Relaxed point defects in Fe2Co3 (I4/mmm)

Each is one defect in a periodic cell, named by the atoms that it adds and removes. Nearby atoms may have rearranged, and its site needn't be the most stable one. Unless it was free, the lattice is the bulk crystal's, which may come from another functional.

Cu in place of one Fe atom (Co39CuFe25, net moment 143.2 μB), relaxed in r2SCAN:
65
Lattice="-7.0657 1.4131 -7.0735 -1.4131 -7.0657 -7.0735 -1.4131 -7.0657 7.0735" pbc="T T T"
Co -8.475 -5.65 -14.14
Co -8.475 -5.65 -11.284
Co -7.039 -7.088 -9.913
Co -7.038 -4.214 -9.913
Fe -5.648 -8.477 -8.5
Fe -8.475 -8.445 -8.498
Cu -8.476 -5.651 -8.499
Fe -5.681 -5.65 -8.498
Fe -5.648 -2.823 -8.5
Co -7.065 -9.892 -7.072
Co -7.04 -7.084 -7.053
Co -4.233 -7.061 -7.073
Co -7.041 -4.216 -7.053
Co -4.233 -4.24 -7.072
Co -7.064 -1.409 -7.073
Fe -5.648 -8.473 -5.652
Fe -8.475 -5.65 -5.677
Fe -5.652 -2.823 -5.653
Fe -8.475 -11.305 -5.644
Fe -8.472 -8.476 -5.647
Fe -2.823 -8.474 -5.644
Fe -2.82 -5.65 -5.644
Fe -5.649 -5.648 -5.647
Fe -5.651 0.002 -5.644
Co -7.058 -12.716 -4.254
Co -7.063 -9.891 -4.25
Co -4.234 -9.888 -4.25
Co -7.064 -7.062 -4.253
Co -4.239 -7.063 -4.254
Co -7.063 -4.239 -4.253
Co -4.234 -4.238 -4.25
Co -1.409 -4.233 -4.254
Co -7.062 -1.415 -4.254
Co -4.237 -1.41 -4.25
Co -5.648 -11.306 -2.816
Co -2.823 -11.303 -2.815
Co -8.475 -8.477 -2.815
Co -5.649 -8.474 -2.816
Co -2.846 -8.5 -2.839
Co -8.475 -5.65 -2.817
Co -5.649 -5.65 -2.814
Co -2.846 -5.626 -2.839
Co -5.651 -2.825 -2.816
Co -2.82 -2.823 -2.816
Co -2.822 0.002 -2.815
Fe -4.237 -12.716 -1.426
Fe -4.236 -9.891 -1.426
Fe -7.06 -7.063 -1.426
Fe -4.204 -7.064 -1.424
Fe -1.41 -4.269 -1.424
Fe -7.062 -4.235 -1.426
Fe -4.236 -4.237 -1.426
Fe -1.409 -1.413 -1.426
Co -2.82 -11.305 0
Co -5.651 -8.473 0.001
Co -2.843 -8.498 0.021
Co -5.651 -5.652 0
Co -2.844 -5.63 0.021
Co -2.819 -2.822 0.001
Fe -4.232 -9.891 1.421
Fe -4.235 -7.066 1.427
Fe -4.237 -4.241 1.421
Fe -1.412 -4.237 1.427
Co -2.821 -8.475 2.82
Co -2.82 -5.651 2.82

Cu in place of one Co atom (Co38CuFe26, net moment 144.4 μB), relaxed in r2SCAN:
65
Lattice="-7.0657 1.4131 -7.0735 -1.4131 -7.0657 -7.0735 -1.4131 -7.0657 7.0735" pbc="T T T"
Co -7.044 -7.087 -9.877
Co -7.045 -4.218 -9.877
Fe -8.478 -8.48 -8.502
Fe -5.649 -8.48 -8.502
Fe -5.651 -5.652 -8.502
Fe -5.652 -2.823 -8.502
Co -7.064 -9.89 -7.074
Co -7.067 -7.064 -7.075
Co -4.24 -7.065 -7.074
Co -1.413 -7.066 -7.055
Co -7.067 -4.241 -7.075
Co -4.242 -4.238 -7.074
Co -7.066 -1.413 -7.074
Fe -8.463 -11.29 -5.657
Fe -2.842 -8.494 -5.657
Fe -2.841 -5.637 -5.657
Fe -5.638 -0.015 -5.657
Fe -8.478 -8.477 -5.647
Fe -5.652 -8.476 -5.647
Fe -5.654 -5.652 -5.647
Fe -5.656 -2.826 -5.647
Co -7.083 -12.719 -4.252
Co -7.063 -9.888 -4.259
Co -4.243 -9.895 -4.259
Co -7.064 -7.064 -4.259
Co -4.222 -7.065 -4.252
Co -1.412 -4.256 -4.252
Co -7.067 -4.238 -4.259
Co -4.243 -4.236 -4.259
Co -7.066 -1.396 -4.252
Co -4.236 -1.416 -4.259
Cu -1.413 -7.066 -4.22
Co -5.65 -11.305 -2.817
Co -2.827 -11.308 -2.817
Co -8.478 -8.476 -2.817
Co -5.655 -8.479 -2.817
Co -2.847 -8.5 -2.804
Co -5.656 -5.652 -2.817
Co -2.848 -5.632 -2.804
Co -5.653 -2.829 -2.817
Co -2.826 -2.824 -2.817
Co -2.823 -0.001 -2.817
Fe -1.413 -7.066 -1.454
Fe -4.238 -12.718 -1.43
Fe -4.24 -9.895 -1.428
Fe -7.067 -7.065 -1.43
Fe -4.241 -7.066 -1.428
Fe -7.066 -4.24 -1.43
Fe -4.243 -4.238 -1.428
Fe -1.414 -4.238 -1.428
Fe -1.413 -1.412 -1.43
Co -2.826 -11.305 -0.001
Co -5.65 -8.48 0
Co -2.825 -8.478 -0.001
Co -5.652 -5.653 -0.001
Co -2.825 -5.654 -0.001
Co -2.828 -2.829 0
Fe -4.236 -9.892 1.426
Fe -4.238 -7.066 1.427
Fe -1.413 -7.066 1.424
Fe -4.24 -4.243 1.426
Fe -1.414 -4.241 1.427
Co -2.825 -8.48 2.814
Co -2.828 -5.654 2.814
Co -1.413 -7.066 4.26
